Relaxed crystal structures

Ir2AlSi (I4/mmm), relaxed in r2SCAN:
{"group": "I4/mmm", "cell": {"a": 4.312, "c": 5.73}, "sites": [["Ir", "4d", 0, 0.5, 0.25], ["Al", "2a", 0, 0, 0], ["Si", "2b", 0, 0, 0.5]]}

Ir2AlSi (Fm-3m), no spin, relaxed in r2SCAN:
{"group": "Fm-3m", "cell": {"a": 5.972}, "sites": [["Ir", "8c", 0.25, 0.25, 0.25], ["Si", "4a", 0, 0, 0], ["Al", "4b", 0.5, 0.5, 0.5]]}

Pt3Al (Fm-3m), relaxed in r2SCAN:
{"group": "Fm-3m", "cell": {"a": 6.228}, "sites": [["Pt", "8c", 0.25, 0.25, 0.25], ["Pt", "4a", 0, 0, 0], ["Al", "4b", 0.5, 0.5, 0.5]]}

Pt2BeAl (Fm-3m), relaxed in r2SCAN:
{"group": "Fm-3m", "cell": {"a": 5.93}, "sites": [["Pt", "8c", 0.25, 0.25, 0.25], ["Be", "4a", 0, 0, 0], ["Al", "4b", 0.5, 0.5, 0.5]]}
